Relaxed surfaces of ScHfSbO6 (P312)

Miller indices refer to the conventional cell with roughly a = 5.3 Å, c = 4.5 Å. A slab's termination, or an adsorbate's site, needn't be the most stable one. Unless it was free, the lattice is the bulk crystal's, which may come from another functional.

A (0001) slab (6 Hf, 36 O, 6 Sb and 6 Sc atoms), relaxed in r2SCAN:
54
Lattice="5.263 0 0 0 9.1157 0 0 0 28.6394" pbc="T T F"
O 4.251 1.639 8.596
O 1.673 2.76 8.62
O 4.547 4.654 8.59
O 1.567 6.302 8.634
O 4.322 7.441 8.623
O 1.991 0.022 8.661
Sc 0.034 0.009 9.028
Hf 0.007 3.155 9.562
Sb 2.638 1.571 9.747
Sb 5.259 6.032 9.696
Hf 2.624 7.475 9.742
O 3.655 0.084 10.682
O 0.863 1.333 10.699
O 0.722 7.707 10.704
O 3.482 2.981 10.829
O 0.89 4.626 10.824
O 3.611 6.043 10.851
Sc 2.644 4.52 11.976
Sc 5.256 0.026 12.145
O 1.823 0.061 13.239
O 1.768 2.932 13.227
O 4.444 4.613 13.236
O 1.681 6.117 13.213
O 4.411 7.53 13.243
O 4.29 1.534 13.258
Hf 5.262 3.038 14.298
Sb 0.012 6.076 14.285
Hf 2.632 7.596 14.341
Sb 2.619 1.518 14.355
O 3.45 0.055 15.404
O 0.951 1.56 15.427
O 3.483 2.972 15.396
O 0.808 4.619 15.4
O 3.605 6.092 15.381
O 0.863 7.489 15.412
Sc 2.638 4.584 16.495
Sc 5.251 9.078 16.664
O 1.742 0.068 17.815
O 4.283 1.486 17.788
O 4.413 7.538 17.811
O 1.909 3.149 17.936
O 1.768 5.891 17.94
O 4.24 4.642 17.957
Sb 2.636 1.474 18.944
Hf 0.008 2.917 18.897
Sb 5.257 6.128 18.893
Hf 2.625 7.713 19.078
Sc 2.597 4.567 19.611
O 3.348 0.096 20.049
O 1.065 1.744 20.005
O 3.573 2.884 20.017
O 0.641 4.58 19.979
O 3.643 6.197 20.044
O 0.959 7.318 20.02

A (0001) slab (3 Hf, 18 O, 3 Sb and 3 Sc atoms), relaxed in r2SCAN with the first 9 atoms held:
27
Lattice="5.263 0 0 -2.6315 4.5579 0 0 0 27.4428" pbc="T T F"
O 1.802 0.059 12.046
O 4.311 1.532 12.046
O 1.781 2.968 12.046
Sb 2.631 1.519 13.123
Hf 0 3.039 13.123
O 3.461 0.059 14.2
O 0.952 1.532 14.2
O 3.482 2.968 14.2
Sc 0 0 15.396
O 1.881 0.112 7.495
O 4.226 1.572 7.495
O 1.788 2.873 7.495
Hf 0 3.039 8.307
Sb 2.631 1.519 8.61
O 3.469 0.029 9.657
O 0.922 1.539 9.657
O 3.503 2.99 9.657
Sc 0 0 10.693
O -0.606 1.399 16.915
O 1.723 3.333 16.915
O -1.117 4.383 16.915
Sb 2.631 1.519 17.647
Hf 0 3.039 18.037
Sc 0 0 18.526
O 3.334 0.105 19.021
O 1.056 1.618 19.021
O 3.505 2.835 19.021

A (10-11) slab (4 Hf, 24 O, 4 Sb and 4 Sc atoms), relaxed in r2SCAN with the first 15 atoms held:
36
Lattice="5.263 0 0 2.6315 6.4377 0 0 0 27.1951" pbc="T T F"
Hf 2.631 3.741 11.431
O 1.679 1.913 11.733
Sc 5.263 6.422 11.967
O 6.113 4.451 12.243
Sb 5.263 2.665 12.504
O 4.434 0.87 12.773
O 3.584 3.434 13.257
O 4.413 6.141 13.938
O 6.092 2.391 14.298
Hf 5.263 0.514 14.65
O 6.942 5.124 14.952
Sc 2.631 3.195 15.186
O 3.482 1.224 15.462
Sb 5.263 5.876 15.723
O 4.434 4.081 15.992
O 6.896 5.886 7.561
O 3.693 2.302 7.927
Hf 2.828 0.624 8.319
O 4.387 5.09 8.444
O 0.892 1.159 8.843
Sc 5.157 3.144 8.834
Sb 2.706 5.771 9.153
O 1.869 3.987 9.563
O 3.637 0.185 10.094
O 4.404 2.878 10.753
O 3.502 5.59 11.035
O 0.943 0.208 16.502
O 1.661 2.907 17.076
O 6.054 5.657 17.547
Hf 5.197 3.842 17.997
Sc 2.727 6.425 18.312
O 4.254 1.915 18.455
O 3.404 4.424 18.744
Sb 2.453 2.542 18.805
O 1.62 0.879 19.231
O 6.33 3.58 19.637

A (10-12) slab (6 Hf, 36 O, 6 Sb and 6 Sc atoms), relaxed in r2SCAN with the first 20 atoms held:
54
Lattice="5.263 0 0 0 10.1866 0 0 0 27.0982" pbc="T T F"
O 3.461 3.577 11.461
O 4.434 8.724 11.569
Sb 0 0.325 11.88
O 0.85 2.101 12.197
O 1.781 7.248 12.305
Sc 0 4.058 12.558
O 3.584 0.816 12.838
O 4.311 5.963 12.945
Hf 0 7.792 13.236
O 0.829 9.685 13.495
O 1.802 4.645 13.603
Sb 2.631 6.432 13.914
O 3.482 8.209 14.231
O 4.413 3.169 14.339
Sc 2.631 10.166 14.592
O 0.952 6.924 14.872
O 1.679 1.884 14.98
Hf 2.631 3.713 15.271
O 3.461 5.606 15.53
O 4.434 0.566 15.637
O 4.982 7.123 7.296
O 0.34 0.292 7.75
O 1.698 4.896 8.165
Sb 5.07 8.749 8.272
O 4.311 3.862 8.74
Sc 0.107 2.055 8.778
Hf 0.066 5.757 8.843
O 3.332 8.951 8.888
O 1.913 2.505 9.487
O 0.839 7.68 9.532
Sb 2.644 4.403 9.793
O 3.531 6.154 9.942
O 4.415 1.147 10.274
Sc 2.631 8.077 10.569
O 0.93 4.89 10.679
O 1.627 10.093 10.844
Hf 2.624 1.698 11.288
Sb 5.26 2.333 15.948
O 0.89 4.078 16.293
O 1.846 9.324 16.418
Sc 5.255 6.121 16.687
O 3.575 2.848 16.891
O 4.293 7.994 17.153
Hf 0.032 9.765 17.383
O 0.736 1.591 17.617
O 1.762 6.613 17.657
O 4.485 5.282 18.25
Sb 2.637 8.427 18.204
O 3.563 0.053 18.474
Sc 2.566 1.961 18.462
Hf 2.793 5.488 19.012
O 1.07 9.223 18.971
O 2.389 3.575 19.463
O 3.099 7.337 19.755

A (2-1-12) slab (6 Hf, 36 O, 6 Sb and 6 Sc atoms), relaxed in r2SCAN:
54
Lattice="6.9548 0 0 0 9.1157 0 0 0 26.3146" pbc="T T F"
O 6.227 9.087 7.61
O 1.504 7.625 8.549
O 1.577 1.419 8.552
Hf 6.639 1.465 8.891
Sb 6.597 7.708 8.918
Sc 2.858 0.026 8.95
O 4.586 7.526 8.994
O 4.438 1.595 9.139
O 4.05 4.483 9.217
O 6.515 6.044 9.981
O 6.413 3.169 10.078
O 6.556 0.018 10.312
Sb 4.404 3.041 10.447
Hf 4.379 6.04 10.365
Sc 0.902 4.562 10.755
O 2.387 3.035 10.858
O 2.361 6.137 10.909
O 2.382 9.055 10.972
O 4.502 1.629 11.9
O 4.558 4.494 11.863
O 4.44 7.558 11.934
Hf 2.465 1.562 12.268
Sb 2.492 7.565 12.275
Sc 5.872 0.002 12.387
O 0.4 1.596 12.647
O 0.501 7.567 12.56
O 0.366 4.497 12.683
O 2.576 9.055 13.631
O 2.543 6.154 13.668
O 2.441 3.009 13.755
Sc 4.025 4.56 13.928
Sb 0.451 3.008 14.039
Hf 0.477 6.12 14.046
O 5.457 3 14.381
O 5.395 6.187 14.415
O 5.339 9.052 14.451
O 0.56 4.497 15.343
O 0.581 1.579 15.406
O 0.555 7.593 15.457
Sc 2.04 0.004 15.56
Hf 5.518 1.482 15.95
Sb 5.493 7.599 15.868
O 3.341 4.576 16.003
O 3.484 7.727 16.236
O 3.382 1.487 16.334
O 5.847 9.041 17.097
O 5.459 6.153 17.176
O 5.311 2.968 17.321
Sb 3.3 3.15 17.396
Sc 0.084 4.584 17.364
Hf 3.258 6.023 17.424
O 1.438 3.067 17.765
O 1.365 5.977 17.763
O 3.67 4.53 18.705
